Relaxed structures: Fm-3m LiH(100) on I4mm Pb2ZrTiO6(110) [perovskite (100)]

4 cells of LiH(100) on 1 of Pb2ZrTiO6(110), with [01-1] along [1-11]; the film is strained by +3.8% and +0.7% in the plane and −0.9% along its normal. The learned potential PET-MAD placed the film on the substrate, for up to three pairs of terminations. DFT then relaxed up to 6 Å on each side of the interface, with the rest of the substrate held and the rest of the film rigid, and the same atoms of each slab alone.

The interface (36 H, 36 Li, 30 O, 10 Pb, 5 Ti and 5 Zr atoms), relaxed in r2SCAN+rVV10:
122
Lattice="5.7721 0 0 -0.1768 5.7694 0 0 0 50.4" pbc="T T F"
Pb 1.295 1.424 7.221
O 4.802 1.561 7.193
O 1.714 3.699 7.322
Pb 4.099 3.858 7.292
Ti 1.473 4.09 9.144
O -0.028 5.157 9.083
O 2.815 5.531 9.111
Zr 4.496 1.129 9.187
O 3.434 2.858 9.242
O 0.628 2.261 9.287
O 1.745 3.916 11.155
Pb 4.185 4.093 11.247
O 4.719 1.111 11.276
Pb 1.432 1.33 11.301
Ti 4.495 1.239 13.233
O 0.276 2.449 13.233
O 3.178 2.515 13.233
Zr 1.508 4.136 13.233
O 3.156 5.418 13.233
O 0.105 5.496 13.233
O 4.691 1.049 15.184
Pb 1.448 1.395 15.243
Pb 4.246 4.279 15.243
O 1.716 3.934 15.302
Zr 4.482 1.251 17.252
O 0.358 2.534 17.252
O 3.08 2.611 17.252
Ti 1.52 4.124 17.252
O 3.074 5.334 17.252
O 0.204 5.4 17.252
O 1.716 3.934 19.202
O 4.691 1.049 19.32
Pb 1.448 1.395 19.261
Pb 4.246 4.279 19.261
Ti 4.51 1.272 21.25
O 0.295 2.416 21.249
O 3.118 5.449 21.25
O 3.225 2.562 21.264
Zr 1.518 4.129 21.256
O 0.029 5.4 21.303
O 4.617 1.041 23.22
Pb 4.364 4.354 23.207
O 1.688 3.948 23.34
Pb 1.583 1.443 23.559
Zr 4.504 1.294 25.219
Ti 1.542 4.207 25.195
O 0.292 2.622 25.313
O 3.033 2.606 25.318
O 2.985 5.424 25.345
O 0.195 5.452 25.291
H 1.599 4.062 27.198
H 4.602 1.142 27.322
Li 0.262 2.635 27.379
Li 3.011 2.656 27.358
Li 3.009 5.449 27.391
Li 0.128 5.494 27.369
H 1.698 1.164 27.575
H 4.5 4.028 27.559
Li 1.695 1.167 29.403
H 0.217 2.617 29.416
H 3.081 2.619 29.427
Li 4.494 4.044 29.397
H 0.124 5.487 29.425
H 3.004 5.483 29.413
Li 4.578 1.173 29.454
Li 1.601 4.058 29.501
H 1.695 1.167 31.416
H 4.58 1.168 31.405
Li 0.205 2.608 31.413
Li 3.093 2.609 31.409
H 1.606 4.053 31.416
H 4.492 4.051 31.416
Li 0.115 5.497 31.409
Li 3.008 5.495 31.412
Li 1.694 1.168 33.39
Li 4.58 1.168 33.39
H 0.207 2.61 33.39
H 3.093 2.61 33.39
Li 1.606 4.052 33.39
Li 4.492 4.052 33.39
H 0.119 5.495 33.39
H 3.005 5.495 33.39
H 1.694 1.168 35.369
H 4.58 1.168 35.369
Li 0.207 2.61 35.369
Li 3.093 2.61 35.369
H 1.606 4.052 35.369
H 4.492 4.052 35.369
Li 0.119 5.495 35.369
Li 3.005 5.495 35.369
Li 1.694 1.168 37.347
Li 4.58 1.168 37.347
H 0.207 2.61 37.347
H 3.093 2.61 37.347
Li 1.606 4.052 37.347
Li 4.492 4.052 37.347
H 0.119 5.495 37.347
H 3.005 5.495 37.347
H 1.694 1.168 39.326
H 4.58 1.168 39.326
Li 0.207 2.61 39.326
Li 3.093 2.61 39.326
H 1.606 4.052 39.326
H 4.492 4.052 39.326
Li 0.119 5.495 39.326
Li 3.005 5.495 39.326
Li 1.698 1.171 41.297
Li 4.584 1.171 41.297
H 0.208 2.611 41.288
H 3.094 2.611 41.288
Li 1.61 4.056 41.297
Li 4.496 4.056 41.297
H 0.12 5.496 41.288
H 3.006 5.496 41.288
Li 0.207 2.609 43.214
Li 3.093 2.609 43.214
Li 0.118 5.494 43.214
Li 3.004 5.494 43.214
H 1.695 1.169 43.278
H 4.581 1.169 43.278
H 1.606 4.053 43.278
H 4.492 4.053 43.278

The strained slab of Fm-3m LiH(100) alone (36 H and 36 Li atoms), relaxed in r2SCAN+rVV10:
72
Lattice="5.7721 0 0 -0.1768 5.7694 0 0 0 28.8" pbc="T T F"
H 1.693 1.168 6.477
H 4.579 1.168 6.477
Li 0.206 2.61 6.529
Li 3.092 2.61 6.529
H 1.604 4.053 6.477
H 4.49 4.053 6.477
Li 0.117 5.495 6.529
Li 3.004 5.495 6.529
Li 1.692 1.169 8.458
Li 4.579 1.169 8.458
H 0.206 2.611 8.463
H 3.092 2.611 8.463
Li 1.604 4.053 8.458
Li 4.49 4.053 8.458
H 0.118 5.495 8.463
H 3.004 5.495 8.463
H 1.694 1.169 10.433
H 4.58 1.169 10.433
Li 0.206 2.611 10.431
Li 3.092 2.611 10.431
H 1.606 4.053 10.433
H 4.492 4.053 10.433
Li 0.117 5.496 10.431
Li 3.003 5.496 10.431
Li 1.694 1.169 12.4
Li 4.58 1.169 12.4
H 0.207 2.611 12.4
H 3.093 2.611 12.4
Li 1.606 4.053 12.4
Li 4.492 4.053 12.4
H 0.119 5.496 12.4
H 3.005 5.496 12.4
H 1.694 1.169 14.378
H 4.58 1.169 14.378
Li 0.207 2.611 14.378
Li 3.093 2.611 14.378
H 1.606 4.053 14.378
H 4.492 4.053 14.378
Li 0.119 5.496 14.378
Li 3.005 5.496 14.378
Li 1.694 1.169 16.357
Li 4.58 1.169 16.357
H 0.207 2.611 16.357
H 3.093 2.611 16.357
Li 1.606 4.053 16.357
Li 4.492 4.053 16.357
H 0.119 5.496 16.357
H 3.005 5.496 16.357
H 1.694 1.169 18.335
H 4.58 1.169 18.335
Li 0.207 2.611 18.335
Li 3.093 2.611 18.335
H 1.606 4.053 18.335
H 4.492 4.053 18.335
Li 0.119 5.496 18.335
Li 3.005 5.496 18.335
Li 1.698 1.172 20.306
Li 4.584 1.172 20.306
H 0.208 2.612 20.298
H 3.094 2.612 20.298
Li 1.61 4.057 20.306
Li 4.496 4.057 20.306
H 0.12 5.497 20.298
H 3.006 5.497 20.298
Li 0.207 2.611 22.223
Li 3.093 2.611 22.223
Li 0.118 5.495 22.223
Li 3.004 5.495 22.223
H 1.694 1.17 22.288
H 4.581 1.17 22.288
H 1.606 4.054 22.288
H 4.492 4.054 22.288

The interface (36 H, 36 Li, 30 O, 10 Pb, 5 Ti and 5 Zr atoms), relaxed in r2SCAN+rVV10:
122
Lattice="5.7721 0 0 -0.1768 5.7694 0 0 0 50.4" pbc="T T F"
O 0.216 2.483 7.052
O 3.178 2.519 7.139
Zr 1.514 4.131 7.135
O 0.097 5.491 7.117
O 3.113 5.479 7.06
Ti 4.5 1.241 7.236
Pb 1.519 1.359 8.928
Pb 4.305 4.229 8.903
O 4.66 1.079 9.031
O 1.671 3.965 9.083
Zr 4.483 1.246 11.112
O 0.354 2.541 11.101
O 3.076 2.59 11.063
Ti 1.515 4.126 11.103
O 3.079 5.32 11.097
O 0.221 5.396 11.087
O 1.716 3.934 13.028
O 4.691 1.049 13.146
Pb 1.448 1.395 13.087
Pb 4.246 4.279 13.087
Ti 4.495 1.239 15.096
O 0.276 2.449 15.096
O 3.178 2.515 15.096
Zr 1.508 4.136 15.096
O 3.156 5.418 15.096
O 0.105 5.496 15.096
O 4.691 1.049 17.047
Pb 1.448 1.395 17.106
Pb 4.246 4.279 17.106
O 1.716 3.934 17.164
Zr 4.482 1.251 19.115
O 0.358 2.534 19.115
O 3.08 2.611 19.115
Ti 1.52 4.124 19.115
O 3.074 5.334 19.115
O 0.204 5.4 19.115
Pb 1.5 1.433 21.058
O 1.661 3.904 21.061
Pb 4.39 4.35 21.114
O 4.707 1.027 21.185
O 0.44 2.288 23.068
O -0.051 5.248 23.126
Ti 4.518 1.3 23.166
O 3.333 2.681 23.169
Zr 1.629 4.132 23.156
O 3.046 5.582 23.173
Pb 4.625 4.477 24.999
O 4.82 1.051 25.058
Pb 1.364 1.536 25.123
O 1.368 3.813 25.164
Li 4.568 1.076 27.094
Li 1.601 3.934 27.106
H 0.349 2.298 27.425
H 0.084 5.251 27.441
H 3.14 2.417 27.512
H 3.041 5.314 27.496
Li 1.794 0.932 27.794
Li 4.434 3.881 27.764
Li 0.249 2.406 29.536
H 1.733 0.959 29.586
H 4.62 0.977 29.564
Li 3.129 2.418 29.56
H 1.63 3.86 29.557
H 4.524 3.853 29.571
Li 0.137 5.293 29.553
Li 3.039 5.303 29.564
Li 4.617 0.975 31.525
H 0.244 2.414 31.532
H 3.128 2.416 31.534
Li 1.637 3.857 31.524
H 0.152 5.298 31.533
H 3.041 5.299 31.536
Li 1.728 0.972 31.55
Li 4.527 3.856 31.55
H 1.731 0.974 33.514
H 4.617 0.974 33.514
Li 0.244 2.416 33.514
Li 3.13 2.416 33.514
H 1.642 3.859 33.514
H 4.529 3.859 33.514
Li 0.155 5.301 33.514
Li 3.041 5.301 33.514
Li 1.731 0.974 35.493
Li 4.617 0.974 35.493
H 0.244 2.416 35.493
H 3.13 2.416 35.493
Li 1.642 3.859 35.493
Li 4.529 3.859 35.493
H 0.155 5.301 35.493
H 3.041 5.301 35.493
H 1.731 0.974 37.471
H 4.617 0.974 37.471
Li 0.244 2.416 37.471
Li 3.13 2.416 37.471
H 1.642 3.859 37.471
H 4.529 3.859 37.471
Li 0.155 5.301 37.471
Li 3.041 5.301 37.471
Li 1.731 0.974 39.45
Li 4.617 0.974 39.45
H 0.244 2.416 39.45
H 3.13 2.416 39.45
Li 1.642 3.859 39.45
Li 4.529 3.859 39.45
H 0.155 5.301 39.45
H 3.041 5.301 39.45
H 1.732 0.975 41.412
H 4.618 0.975 41.412
Li 0.247 2.42 41.421
Li 3.134 2.42 41.421
H 1.643 3.86 41.412
H 4.529 3.86 41.412
Li 0.159 5.304 41.421
Li 3.045 5.304 41.421
Li 1.73 0.973 43.338
Li 4.616 0.973 43.338
Li 1.642 3.858 43.338
Li 4.528 3.858 43.338
H 0.244 2.417 43.402
H 3.13 2.417 43.402
H 0.156 5.302 43.402
H 3.042 5.302 43.402
